Relaxed structures from a DFT study of P on C's site next to a vacancy of C in SiC (P63mc)

They can include metastable forms and reference structures, such as a clean host or a free molecule. Learned potentials proposed many of the starting structures, and made any amorphous part.

A periodic cell (C198PSi200, charge +2, net moment 1 μB), relaxed in HSE06:
399
Lattice="15.3638 0 0 -7.6819 13.3055 0 0 0 20.1123" pbc="T T T"
Si 6.151 10.639 0.001
C 0.044 0.019 1.881
C 3.072 0.01 1.881
C 6.11 0.002 1.88
C -1.53 2.658 1.886
C 1.547 2.675 1.884
C 4.616 2.67 1.886
C 7.675 2.677 1.884
C 10.785 2.688 1.883
C -3.067 5.326 1.881
C 0.001 5.318 1.881
C 3.077 5.342 1.885
C 9.218 5.325 1.886
C 6.129 5.355 1.885
C -1.552 7.963 1.878
C 1.527 7.969 1.866
C 7.679 7.992 1.887
C 10.749 7.982 1.885
C 4.571 8.073 1.89
C -3.084 10.644 1.882
C -0.058 10.603 1.862
C -6.138 10.652 1.885
C 6.189 10.668 1.886
P 1.642 13.176 1.874
C 4.689 13.299 1.885
Si 0.018 1.787 2.518
Si 3.077 1.783 2.517
Si 6.141 1.779 2.527
Si 12.306 1.775 2.534
Si -1.536 4.434 2.517
Si 1.543 4.444 2.516
Si 4.607 4.446 2.518
Si 7.67 4.468 2.52
Si 10.77 4.461 2.518
Si -3.084 7.088 2.516
Si -0.023 7.08 2.517
Si 3.073 7.111 2.521
Si 6.137 7.134 2.524
Si 9.215 7.099 2.518
Si -1.586 9.711 2.517
Si 1.424 9.696 2.496
Si -4.615 9.752 2.518
Si 7.709 9.756 2.525
Si -6.127 12.425 2.519
Si -3.106 12.419 2.517
Si 6.231 12.44 2.519
Si 9.244 1.952 2.592
Si 4.679 9.842 2.595
Si 3.433 12.149 2.645
Si -0.193 12.306 2.593
C 0.007 1.778 4.408
C 3.077 1.777 4.407
C 6.15 1.774 4.414
C 9.225 1.794 4.443
C 12.295 1.771 4.419
C -1.534 4.436 4.407
C 1.54 4.44 4.406
C 4.612 4.439 4.407
C 7.681 4.44 4.408
C 10.759 4.437 4.408
C -3.073 7.095 4.406
C 0.002 7.099 4.403
C 3.079 7.102 4.406
C 6.147 7.103 4.409
C 9.219 7.097 4.407
C -4.606 9.756 4.407
C -1.537 9.751 4.404
C 1.556 9.771 4.373
C 7.692 9.76 4.412
C -6.137 12.421 4.409
C -3.074 12.419 4.407
C -0.022 12.405 4.441
C 6.165 12.422 4.41
C 4.63 9.757 4.454
C 3.113 12.396 4.466
Si 0.018 0.008 5.039
Si 3.074 0.005 5.036
Si -1.526 2.665 5.036
Si 1.543 2.666 5.033
Si 4.609 2.666 5.034
Si -3.069 5.324 5.035
Si 0.003 5.321 5.032
Si 3.075 5.322 5.033
Si 6.145 5.326 5.034
Si 9.221 5.326 5.034
Si -4.609 7.983 5.033
Si -1.539 7.977 5.036
Si 1.543 7.974 5.026
Si 4.616 7.973 5.049
Si 7.687 7.986 5.037
Si -6.136 10.648 5.036
Si -3.075 10.644 5.034
Si -0.007 10.634 5.045
Si 1.542 13.303 5.028
Si 6.128 0.007 5.055
Si 12.326 0.008 5.065
Si 7.674 2.674 5.052
Si 10.772 2.673 5.056
Si 3.09 10.629 5.081
Si 6.173 10.654 5.055
C 0.007 0.003 6.92
C 3.077 0.003 6.917
C 6.144 0.002 6.926
C 12.303 0.002 6.934
C -1.531 2.663 6.918
C 1.54 2.664 6.915
C 4.612 2.664 6.916
C 7.682 2.664 6.925
C 10.761 2.664 6.928
C -3.07 5.322 6.916
C 0.002 5.324 6.913
C 3.076 5.325 6.914
C 6.148 5.324 6.916
C 9.22 5.323 6.916
C -4.608 7.983 6.915
C -1.535 7.982 6.915
C 1.539 7.988 6.907
C 4.611 7.982 6.925
C 7.684 7.985 6.917
C -6.141 10.646 6.917
C -3.07 10.644 6.914
C 0.006 10.637 6.917
C 3.073 10.634 6.94
C 6.154 10.648 6.928
C 1.541 13.303 6.909
Si 1.542 0.891 7.549
Si 7.684 0.889 7.549
Si 0.005 3.55 7.547
Si 3.075 3.551 7.547
Si -1.535 6.208 7.547
Si 1.538 6.208 7.543
Si 7.684 6.21 7.548
Si 10.757 6.21 7.547
Si -3.073 8.869 7.546
Si 0 8.864 7.549
Si 9.221 8.872 7.548
Si -4.606 11.534 7.548
Si -1.537 11.53 7.548
Si 4.608 0.892 7.553
Si 10.76 0.888 7.551
Si 13.839 0.892 7.557
Si 6.145 3.552 7.552
Si 9.221 3.552 7.552
Si 12.298 3.551 7.553
Si 4.612 6.207 7.551
Si 3.075 8.861 7.56
Si 6.151 8.869 7.553
Si 1.537 11.53 7.554
Si 4.617 11.531 7.559
Si 7.691 11.536 7.554
C 1.539 0.889 9.437
C 4.609 0.889 9.439
C 7.684 0.887 9.435
C 10.756 0.886 9.437
C 13.832 0.889 9.442
C 0.002 3.549 9.436
C 3.074 3.55 9.435
C 6.146 3.55 9.438
C 9.22 3.549 9.438
C 12.294 3.549 9.439
C -1.535 6.209 9.434
C 1.537 6.21 9.432
C 4.61 6.208 9.438
C 7.683 6.21 9.436
C 10.756 6.209 9.435
C -3.072 8.87 9.434
C 0.001 8.868 9.435
C 3.073 8.867 9.443
C 6.147 8.87 9.439
C 9.219 8.871 9.436
C -4.608 11.533 9.436
C -1.535 11.53 9.434
C 1.536 11.532 9.438
C 4.611 11.531 9.442
C 7.685 11.533 9.44
Si 0.004 0.002 10.061
Si 3.073 0.001 10.059
Si 6.146 0 10.055
Si 9.219 0.001 10.058
Si 12.294 0.001 10.059
Si -1.533 2.663 10.061
Si 1.538 2.663 10.058
Si 4.609 2.663 10.059
Si 7.682 2.663 10.057
Si 10.757 2.662 10.058
Si -3.072 5.323 10.058
Si 0.001 5.322 10.056
Si 3.073 5.322 10.057
Si 6.147 5.323 10.059
Si 9.219 5.324 10.058
Si -4.609 7.983 10.057
Si -1.537 7.982 10.056
Si 1.536 7.98 10.059
Si 4.611 7.981 10.06
Si 7.684 7.984 10.059
Si -6.143 10.645 10.059
Si -3.074 10.644 10.055
Si -0.001 10.643 10.057
Si 3.073 10.643 10.059
Si 6.149 10.644 10.06
C 0.001 0.001 11.944
C 3.071 0.001 11.942
C 6.144 0 11.939
C 9.218 0 11.941
C 12.292 0 11.943
C -1.536 2.661 11.944
C 1.536 2.662 11.943
C 4.608 2.662 11.942
C 7.681 2.662 11.941
C 10.755 2.661 11.942
C -3.073 5.322 11.941
C -0.001 5.322 11.941
C 3.072 5.322 11.942
C 6.145 5.323 11.943
C 9.217 5.323 11.941
C -4.611 7.983 11.941
C -1.538 7.982 11.939
C 1.534 7.981 11.942
C 4.609 7.982 11.943
C 7.681 7.984 11.944
C -6.146 10.645 11.943
C -3.075 10.644 11.939
C -0.002 10.643 11.94
C 3.072 10.643 11.942
C 6.146 10.644 11.943
Si 0.001 1.775 12.571
Si 3.072 1.775 12.57
Si 6.144 1.775 12.566
Si 9.217 1.776 12.564
Si 12.292 1.774 12.568
Si -1.537 4.435 12.569
Si 1.536 4.435 12.569
Si 4.608 4.436 12.569
Si 7.681 4.437 12.567
Si 10.754 4.437 12.566
Si -3.075 7.096 12.568
Si -0.003 7.094 12.567
Si 3.072 7.095 12.568
Si 6.146 7.096 12.57
Si 9.217 7.097 12.569
Si -4.611 9.757 12.568
Si -1.542 9.755 12.562
Si 1.534 9.755 12.563
Si 4.611 9.756 12.565
Si 7.682 9.757 12.571
Si -6.146 12.418 12.57
Si -3.076 12.418 12.565
Si -0.002 12.418 12.563
Si 3.073 12.419 12.564
Si 6.147 12.418 12.568
C -0.001 1.774 14.463
C 3.071 1.775 14.462
C 6.143 1.775 14.458
C 9.216 1.776 14.457
C 12.29 1.772 14.461
C -1.54 4.434 14.461
C 1.535 4.436 14.462
C 4.607 4.436 14.462
C 7.679 4.439 14.459
C 10.752 4.438 14.457
C -3.078 7.095 14.459
C -0.006 7.094 14.459
C 3.071 7.096 14.461
C 6.144 7.096 14.462
C 9.215 7.097 14.462
C -4.615 9.756 14.46
C -1.546 9.753 14.452
C 1.532 9.755 14.455
C 4.61 9.756 14.457
C 7.679 9.758 14.465
C -6.147 12.418 14.462
C -3.078 12.416 14.456
C -0.004 12.418 14.455
C 3.071 12.418 14.458
C 6.147 12.417 14.46
Si 0.001 0 15.079
Si 3.07 0 15.078
Si 6.138 -0.001 15.066
Si 9.215 0.002 15.063
Si -1.537 2.661 15.079
Si 1.536 2.662 15.08
Si 4.607 2.662 15.079
Si 7.678 2.667 15.069
Si 10.753 2.666 15.068
Si -0.003 5.32 15.078
Si 3.071 5.322 15.08
Si 6.143 5.323 15.08
Si 9.216 5.324 15.078
Si 12.288 5.322 15.077
Si -1.543 7.98 15.074
Si 1.53 7.979 15.069
Si 4.608 7.981 15.074
Si 7.68 7.983 15.081
Si 10.75 7.983 15.079
Si -3.08 10.643 15.074
Si -0.012 10.639 15.057
Si 3.073 10.64 15.058
Si 6.143 10.645 15.078
Si 9.215 10.645 15.08
Si 4.612 13.302 15.069
C -0.021 10.634 16.943
C 0 0 16.968
C 3.07 0 16.966
C 9.215 0.002 16.963
C 1.536 2.663 16.968
C 4.607 2.663 16.968
C 7.678 2.67 16.957
C 10.754 2.669 16.954
C 13.825 2.658 16.968
C -0.005 5.319 16.966
C 3.071 5.324 16.969
C 6.142 5.326 16.971
C 9.215 5.323 16.968
C 12.286 5.321 16.966
C -1.546 7.979 16.963
C 1.526 7.977 16.96
C 4.608 7.983 16.965
C 7.678 7.984 16.97
C 10.748 7.983 16.968
C -3.083 10.642 16.963
C 3.069 10.635 16.95
C 6.139 10.645 16.976
C 9.212 10.645 16.969
C -1.548 13.304 16.953
C 4.614 13.297 16.962
Si 1.516 11.509 17.517
Si 1.536 0.89 17.592
Si 4.602 0.89 17.59
Si 7.657 0.9 17.553
Si 10.774 0.9 17.551
Si 13.832 0.886 17.592
Si -0.002 3.545 17.593
Si 3.071 3.55 17.595
Si 6.141 3.554 17.593
Si 9.216 3.551 17.586
Si 12.292 3.55 17.59
Si -1.542 6.205 17.589
Si 1.53 6.201 17.588
Si 4.606 6.211 17.596
Si 7.679 6.211 17.595
Si 10.751 6.209 17.593
Si -3.081 8.868 17.59
Si -0.013 8.861 17.578
Si 3.065 8.855 17.561
Si 6.144 8.869 17.594
Si 9.214 8.871 17.595
Si -4.616 11.533 17.592
Si -1.552 11.531 17.577
Si 4.6 11.525 17.581
Si 7.68 11.534 17.595
C 7.656 0.9 19.45
C 10.782 0.898 19.443
C 1.494 11.502 19.413
C 1.539 0.892 19.485
C 4.607 0.891 19.486
C 13.828 0.879 19.488
C -0.003 3.543 19.488
C 9.219 3.548 19.486
C 12.292 3.546 19.486
C 3.075 3.554 19.49
C 6.145 3.555 19.491
C -1.541 6.204 19.484
C 1.529 6.201 19.483
C 4.604 6.223 19.496
C 7.68 6.213 19.491
C 10.752 6.209 19.489
C 3.055 8.845 19.472
C -3.081 8.869 19.486
C -0.014 8.862 19.478
C 6.141 8.874 19.492
C 9.213 8.873 19.49
C -4.618 11.535 19.487
C -1.555 11.532 19.475
C 4.578 11.513 19.523
C 7.673 11.535 19.491
Si 9.218 0 19.832
Si 3.007 10.609 19.961
Si 0.01 0.005 20.107
Si 3.07 0.004 20.106
Si 1.539 2.666 20.109
Si 4.609 2.666 20.11
Si 7.682 2.672 20.1
Si 10.757 2.671 20.099
Si 13.827 2.658 20.109
Si -0.007 5.315 20.104
Si 3.071 5.327 20.11
Si 6.142 5.333 20.109
Si 9.217 5.327 20.108
Si 12.288 5.322 20.106
Si -1.553 7.972 20.101
Si 1.513 7.964 20.088
Si 4.608 7.997 20.11
Si 7.681 7.985 20.11
Si 10.748 7.982 20.109
Si -3.09 10.641 20.103
Si -0.043 10.63 20.076
Si 9.214 10.646 20.109
Si -1.55 13.302 20.097
Si 4.617 13.303 20.108

A periodic cell (C198PSi200, charge +1), relaxed in HSE06:
399
Lattice="15.3638 0 0 -7.6819 13.3055 0 0 0 20.1123" pbc="T T T"
Si 6.141 0.004 -0.001
Si 7.672 2.663 0
Si 6.115 5.315 0.021
Si 9.198 5.323 -0.002
Si 4.587 7.961 0.021
Si 7.678 7.981 0.002
Si 0.001 10.639 -0.002
Si 3.069 10.635 0
Si 6.136 10.627 -0.002
C 1.519 2.606 1.796
C -0.057 5.335 1.796
C 3.08 0.014 1.876
C 6.138 0.027 1.887
C 9.218 0 1.885
C 7.677 2.676 1.889
C 10.749 2.662 1.884
C 13.819 2.656 1.876
C 4.558 2.779 1.896
C 9.226 5.331 1.885
C 12.284 5.325 1.874
C 6.187 5.357 1.903
C 1.613 7.881 1.896
C -4.594 7.99 1.882
C -1.521 7.983 1.876
C 4.66 8.002 1.903
C 7.715 8.003 1.888
C 0.019 10.625 1.887
C 3.083 10.634 1.889
C 6.157 10.647 1.885
C -6.132 10.655 1.882
C -3.063 10.651 1.882
C 4.606 13.301 1.884
C 7.68 13.298 1.874
Si 1.584 4.463 1.954
Si -0.01 1.766 2.487
Si 3.067 1.793 2.49
Si 6.129 1.823 2.518
Si 9.213 1.775 2.514
Si 12.283 1.77 2.509
Si -1.548 4.431 2.487
Si 7.702 4.446 2.524
Si 10.754 4.437 2.509
Si -3.062 7.099 2.507
Si 0.014 7.082 2.49
Si 6.198 7.127 2.526
Si 9.24 7.105 2.515
Si 1.57 9.719 2.518
Si -4.598 9.764 2.511
Si -1.528 9.757 2.508
Si 4.628 9.77 2.524
Si 7.7 9.772 2.515
Si -6.138 12.427 2.507
Si -3.069 12.426 2.508
Si 0.005 12.421 2.514
Si 3.071 12.414 2.514
Si 6.146 12.418 2.509
Si 4.633 4.609 2.603
Si 3.235 7.031 2.603
P 1.619 4.483 4.205
C -0.009 1.748 4.39
C 3.109 1.744 4.394
C 6.153 1.786 4.407
C 9.223 1.776 4.406
C 12.295 1.777 4.402
C -1.564 4.441 4.39
C 7.717 4.442 4.415
C 10.756 4.437 4.403
C -3.065 7.104 4.402
C -0.008 7.143 4.394
C 6.176 7.114 4.422
C 9.235 7.104 4.409
C -4.598 9.764 4.405
C -1.532 9.774 4.401
C 1.55 9.758 4.407
C 4.633 9.785 4.415
C 7.697 9.769 4.409
C -6.135 12.422 4.402
C -3.057 12.415 4.401
C 0.008 12.423 4.404
C 3.077 12.422 4.406
C 6.148 12.419 4.403
C 4.701 4.454 4.472
C 3.135 7.167 4.472
Si 6.155 0.005 5.024
Si 9.224 0.004 5.028
Si 12.295 0.003 5.027
Si -1.536 2.662 5.023
Si 4.631 2.664 5.044
Si 7.695 2.668 5.033
Si 10.758 2.664 5.027
Si 9.239 5.332 5.035
Si 12.271 5.331 5.024
Si -4.599 7.993 5.029
Si -1.545 8.017 5.024
Si 1.55 8.002 5.044
Si 7.71 8 5.039
Si -6.132 10.649 5.029
Si -3.064 10.65 5.026
Si 0.009 10.651 5.024
Si 3.085 10.653 5.033
Si 6.164 10.658 5.035
Si -4.584 13.281 5.025
Si 7.679 13.284 5.024
Si 1.554 2.477 5.064
Si 6.222 5.345 5.063
Si -0.151 5.43 5.064
Si 3.298 5.452 5.145
Si 4.667 8.039 5.063
C 0.008 0.003 6.911
C 3.083 0.002 6.912
C 6.153 0.006 6.911
C 9.224 0.004 6.914
C 12.297 0.004 6.912
C -1.53 2.665 6.906
C 1.547 2.658 6.92
C 4.619 2.665 6.923
C 7.69 2.667 6.917
C 10.761 2.665 6.912
C -3.067 5.328 6.911
C 0.002 5.334 6.92
C 6.172 5.337 6.941
C 9.232 5.329 6.919
C -4.598 7.99 6.916
C -1.53 7.992 6.912
C 1.544 7.991 6.923
C 4.635 7.999 6.941
C 7.699 7.994 6.924
C -3.064 10.65 6.912
C 0.009 10.649 6.911
C 3.081 10.649 6.917
C -6.135 10.651 6.916
C 6.158 10.653 6.919
C 3.105 5.341 6.973
Si 4.619 0.887 7.548
Si 7.689 0.891 7.545
Si 10.76 0.89 7.543
Si 13.832 0.888 7.541
Si 0 3.548 7.538
Si 9.227 3.554 7.547
Si 12.294 3.552 7.541
Si 10.763 6.217 7.549
Si -3.066 8.879 7.546
Si 0.005 8.879 7.548
Si -4.599 11.533 7.546
Si -1.528 11.537 7.542
Si 1.543 11.536 7.545
Si 4.618 11.537 7.547
Si 7.692 11.535 7.549
Si 1.545 0.874 7.557
Si 3.091 3.547 7.556
Si 6.16 3.555 7.555
Si -1.544 6.223 7.557
Si 1.544 6.226 7.556
Si 4.649 6.232 7.59
Si 7.706 6.222 7.563
Si 3.086 8.88 7.555
Si 6.168 8.885 7.563
Si 9.232 8.879 7.55
C 1.541 0.886 9.439
C 4.614 0.889 9.436
C 7.686 0.89 9.435
C 10.758 0.889 9.433
C 13.831 0.889 9.431
C 3.076 3.55 9.439
C 0.004 3.551 9.426
C 6.15 3.553 9.442
C 9.222 3.552 9.437
C 12.294 3.551 9.431
C -1.535 6.214 9.439
C 1.539 6.212 9.439
C 7.692 6.216 9.448
C 10.759 6.213 9.438
C -3.068 8.874 9.435
C 0.003 8.874 9.436
C 3.079 8.873 9.442
C 6.156 8.876 9.448
C 9.225 8.875 9.44
C -4.604 11.534 9.435
C -1.532 11.535 9.432
C 1.541 11.534 9.435
C 4.614 11.533 9.437
C 7.687 11.534 9.438
C 4.623 6.217 9.463
Si 0.001 0 10.059
Si 3.079 0 10.06
Si 6.151 0.001 10.057
Si 9.222 0.002 10.058
Si 12.293 0.002 10.056
Si -1.535 2.662 10.052
Si 1.538 2.662 10.057
Si 4.615 2.662 10.061
Si 7.687 2.663 10.061
Si 10.757 2.663 10.056
Si -3.072 5.324 10.059
Si 0.001 5.324 10.057
Si 3.078 5.325 10.063
Si 6.158 5.325 10.072
Si 9.225 5.325 10.064
Si -4.604 7.987 10.061
Si -1.534 7.989 10.06
Si 1.54 7.988 10.061
Si 4.618 7.993 10.072
Si 7.691 7.989 10.069
Si -6.14 10.647 10.061
Si -3.068 10.648 10.057
Si 0.003 10.649 10.057
Si 3.077 10.648 10.061
Si 6.15 10.649 10.064
C 3.073 -0.001 11.941
C 6.146 0 11.941
C 9.218 0 11.943
C 12.29 -0.001 11.94
C 1.534 2.66 11.938
C 4.609 2.661 11.943
C 7.682 2.663 11.945
C 10.753 2.661 11.94
C 13.825 2.66 11.935
C -0.003 5.321 11.938
C 3.072 5.322 11.944
C 9.217 5.322 11.948
C 12.288 5.322 11.941
C -4.61 7.984 11.944
C -1.538 7.985 11.941
C 1.536 7.984 11.943
C -6.146 10.644 11.944
C -3.073 10.645 11.941
C 0 10.646 11.941
C 3.074 10.645 11.945
C 6.144 10.644 11.948
C 7.68 13.303 11.941
C 6.147 5.323 11.952
C 4.61 7.985 11.952
C 7.682 7.984 11.952
Si -0.005 1.771 12.564
Si 3.072 1.773 12.567
Si 6.146 1.772 12.57
Si 9.217 1.773 12.572
Si 12.287 1.772 12.567
Si -1.541 4.433 12.564
Si 1.533 4.434 12.566
Si 4.609 4.435 12.573
Si 7.68 4.435 12.58
Si 10.751 4.433 12.571
Si -3.075 7.096 12.57
Si -0.002 7.097 12.567
Si 3.072 7.097 12.573
Si 6.145 7.096 12.581
Si 9.218 7.096 12.576
Si -4.609 9.758 12.572
Si -1.537 9.759 12.569
Si 1.535 9.76 12.57
Si 4.608 9.757 12.58
Si 7.681 9.758 12.576
Si -6.147 12.417 12.57
Si -3.072 12.418 12.569
Si -0.001 12.419 12.572
Si 3.071 12.418 12.572
Si 6.142 12.417 12.571
C -0.012 1.767 14.452
C 3.068 1.77 14.455
C 6.143 1.77 14.459
C 9.211 1.771 14.464
C 12.281 1.769 14.458
C -1.549 4.429 14.452
C 1.527 4.43 14.454
C 4.602 4.432 14.463
C 7.671 4.434 14.473
C 10.743 4.431 14.461
C -3.078 7.094 14.46
C -0.006 7.094 14.455
C 3.066 7.093 14.463
C 6.139 7.093 14.473
C 9.213 7.094 14.467
C 4.603 9.749 14.473
C -4.612 9.756 14.462
C -1.54 9.758 14.459
C 1.531 9.758 14.459
C 7.677 9.754 14.467
C -6.15 12.415 14.46
C -3.075 12.416 14.459
C -0.005 12.416 14.464
C 3.066 12.414 14.464
C 6.136 12.411 14.461
Si 1.525 2.652 15.065
Si 4.607 2.655 15.073
Si 7.675 2.658 15.086
Si 10.746 2.657 15.082
Si 13.816 2.655 15.072
Si -0.014 5.317 15.065
Si 3.063 5.317 15.074
Si 6.131 5.321 15.096
Si 9.208 5.32 15.087
Si 12.279 5.318 15.073
Si -1.542 7.984 15.075
Si 1.53 7.985 15.073
Si 4.601 7.972 15.096
Si 7.676 7.981 15.089
Si 10.75 7.982 15.082
Si -3.076 10.643 15.081
Si -0.005 10.643 15.084
Si 3.066 10.64 15.086
Si 6.139 10.637 15.087
Si 9.214 10.642 15.082
Si -4.611 13.301 15.075
Si -1.541 13.303 15.084
Si 1.531 13.303 15.085
Si 4.601 13.3 15.082
Si 7.672 13.298 15.073
C 1.516 2.643 16.945
C -0.026 5.315 16.945
C 4.606 2.653 16.954
C 7.671 2.658 16.973
C 10.742 2.656 16.968
C 13.81 2.652 16.957
C 3.048 5.308 16.959
C 6.119 5.321 16.993
C 9.2 5.32 16.973
C 12.269 5.316 16.956
C -1.544 7.986 16.96
C 1.527 7.985 16.954
C 4.594 7.961 16.993
C 7.672 7.978 16.975
C 10.747 7.981 16.968
C -3.076 10.643 16.968
C -0.006 10.641 16.972
C 3.064 10.637 16.973
C 6.134 10.631 16.973
C 9.212 10.64 16.968
C -4.611 13.298 16.96
C -1.543 13.303 16.972
C 1.528 13.301 16.971
C 4.598 13.297 16.968
C 7.665 13.29 16.956
Si 1.523 0.862 17.567
Si 4.602 0.886 17.596
Si 7.675 0.885 17.6
Si 10.746 0.882 17.596
Si 13.816 0.878 17.588
Si -0.018 3.538 17.567
Si 3.057 3.523 17.552
Si 6.133 3.543 17.602
Si 9.207 3.545 17.598
Si 12.277 3.544 17.588
Si -1.565 6.211 17.567
Si 1.506 6.209 17.552
Si 4.565 6.184 17.633
Si 7.663 6.206 17.606
Si 10.738 6.207 17.593
Si -3.08 8.87 17.593
Si -0.005 8.865 17.596
Si 3.062 8.863 17.602
Si 6.133 8.856 17.606
Si 9.211 8.866 17.597
Si -4.614 11.526 17.593
Si -1.541 11.529 17.599
Si 1.53 11.527 17.6
Si 4.601 11.523 17.598
Si 7.671 11.518 17.593
C 1.517 0.834 19.448
C 3.041 3.482 19.421
C -1.593 6.22 19.448
C 1.463 6.216 19.421
C 4.602 0.894 19.497
C 7.677 0.888 19.493
C 10.748 0.883 19.489
C 13.818 0.877 19.483
C -0.019 3.538 19.46
C 6.13 3.548 19.498
C 9.206 3.548 19.491
C 12.277 3.545 19.483
C 7.65 6.207 19.499
C 10.729 6.21 19.485
C 6.127 8.845 19.499
C -3.078 8.873 19.485
C 0.002 8.862 19.497
C 3.065 8.858 19.497
C 9.213 8.867 19.489
C -4.61 11.526 19.485
C -1.536 11.532 19.494
C 1.534 11.527 19.493
C 4.603 11.521 19.491
C 7.67 11.51 19.485
C 4.51 6.153 19.582
Si 1.511 2.589 20.028
Si -0.076 5.337 20.028
Si 4.588 2.677 20.107
Si 10.743 2.658 20.108
Si 13.812 2.652 20.095
Si 2.881 5.212 20.08
Si 12.261 5.322 20.097
Si -1.546 7.985 20.099
Si 1.539 7.958 20.107
Si 10.75 7.984 20.106
Si -3.073 10.644 20.107
Si 9.216 10.641 20.106
Si -4.613 13.297 20.099
Si 1.531 13.303 20.11
Si 4.6 13.298 20.108
Si 7.666 13.281 20.097
